Relaxed surfaces of Pb2Se11 (P1)

Miller indices refer to the conventional cell with roughly a = 4.8 Å, b = 4.2 Å, c = 18.6 Å, alpha = 96.4°, beta = 89.5°, gamma = 90.0°. A slab's termination, or an adsorbate's site, needn't be the most stable one. Unless it was free, the lattice is the bulk crystal's, which may come from another functional.

A (001) slab (Pb2Se11), relaxed in r2SCAN+rVV10 with the first 6 atoms held:
13
Lattice="4.1483 0 0 -0.0352 4.8137 0 0 0 30.6229" pbc="T T F"
Se 2.418 2.499 12.136
Se 3.89 4.158 13.014
Se 3.906 2.511 15.948
Pb 1.845 4.574 15.866
Se 1.852 0.107 18.673
Pb 3.937 2.171 18.755
Se 1.777 0.696 7.216
Se 0.319 2.336 8.085
Se 1.788 3.97 8.997
Se 3.899 0.897 11.218
Se 1.841 1.674 21.626
Se 0.372 0.017 22.516
Se 1.794 3.219 23.412

A (001) slab (Pb2Se11), relaxed in r2SCAN+rVV10 with the first 7 atoms held:
13
Lattice="4.1483 0 0 -0.0352 4.8137 0 0 0 30.9712" pbc="T T F"
Se 3.906 2.511 11.941
Pb 1.845 4.574 11.859
Se 1.852 0.107 14.666
Pb 3.937 2.171 14.747
Se 1.811 1.656 17.616
Se 0.326 0.005 18.473
Se 1.759 3.215 19.406
Se 3.87 0.824 7.203
Se 2.413 2.436 8.103
Se 3.884 4.093 8.989
Se 1.653 0.84 21.992
Se 0.188 2.471 22.906
Se 1.647 4.114 23.765
